Relaxed surfaces of Ni5Be4Si2 (P-3m1)

Miller indices refer to the conventional cell with roughly a = 3.7 Å, c = 9.1 Å. A slab's termination, or an adsorbate's site, needn't be the most stable one. Unless it was free, the lattice is the bulk crystal's, which may come from another functional.

A (0001) slab (8 Be, 10 Ni and 4 Si atoms), relaxed in r2SCAN:
22
Lattice="3.7081 0 0 -1.854 3.2113 0 0 0 30.6907" pbc="T T F"
Si 0 2.141 7.044
Ni 1.854 1.07 7.805
Be 0 0 8.536
Ni 0 2.141 9.322
Be 1.854 1.07 10.041
Ni 0 0 10.826
Be 0 2.141 11.542
Ni 1.854 1.07 12.312
Be 0 0 13.055
Ni 0 2.141 13.782
Si 1.854 1.07 14.626
Si 0 2.141 16.065
Ni 1.854 1.07 16.909
Be 0 0 17.636
Ni 0 2.141 18.379
Be 1.854 1.07 19.149
Ni 0 0 19.864
Be 0 2.141 20.649
Ni 1.854 1.07 21.368
Be 0 0 22.155
Ni 0 2.141 22.886
Si 1.854 1.07 23.647

A (11-20) slab (24 Be, 30 Ni and 12 Si atoms), relaxed in r2SCAN:
66
Lattice="6.4226 0 0 0 9.0719 0 0 0 23.2502" pbc="T T F"
Si 4.303 3.813 6.936
Si 2.12 5.259 6.936
Be 2.159 0.701 6.98
Be 0.02 2.192 7.02
Be 6.403 6.88 7.02
Be 4.264 8.371 6.98
Ni 0 0 7.091
Ni 4.318 1.54 7.077
Ni 2.19 2.972 7.055
Ni 4.232 6.099 7.055
Ni 2.104 7.532 7.077
Be 5.356 0.731 8.838
Be 3.246 2.258 8.835
Si 1.087 3.83 8.795
Si 5.336 5.242 8.795
Be 3.177 6.814 8.835
Be 1.066 8.341 8.838
Ni 3.211 0 8.852
Ni 1.101 1.508 8.869
Ni 5.403 2.974 8.879
Ni 1.02 6.098 8.879
Ni 5.322 7.564 8.869
Ni 0 0 10.682
Be 2.153 0.723 10.711
Ni 4.293 1.508 10.694
Be 0.016 2.247 10.714
Ni 2.158 2.975 10.681
Si 4.302 3.82 10.701
Si 2.121 5.252 10.701
Ni 4.265 6.097 10.681
Be 6.407 6.825 10.714
Ni 2.129 7.564 10.694
Be 4.27 8.349 10.711
Be 5.364 0.723 12.539
Be 3.227 2.247 12.537
Si 1.09 3.82 12.549
Si 5.332 5.252 12.549
Be 3.196 6.825 12.537
Be 1.058 8.349 12.539
Ni 3.211 0 12.568
Ni 1.082 1.508 12.556
Ni 5.369 2.975 12.569
Ni 1.054 6.097 12.569
Ni 5.34 7.564 12.556
Ni 0 0 14.398
Be 2.145 0.731 14.412
Ni 4.312 1.508 14.381
Be 0.034 2.258 14.415
Ni 2.192 2.974 14.372
Ni 4.231 6.098 14.372
Be 6.388 6.814 14.415
Ni 2.111 7.564 14.381
Be 4.277 8.341 14.412
Si 4.298 3.83 14.455
Si 2.125 5.242 14.455
Ni 3.211 0 16.16
Ni 1.107 1.54 16.173
Be 3.231 2.192 16.23
Ni 5.401 2.972 16.196
Ni 1.021 6.099 16.196
Be 3.191 6.88 16.23
Ni 5.316 7.532 16.173
Be 5.37 0.701 16.271
Si 1.092 3.813 16.314
Si 5.331 5.259 16.314
Be 1.053 8.371 16.271
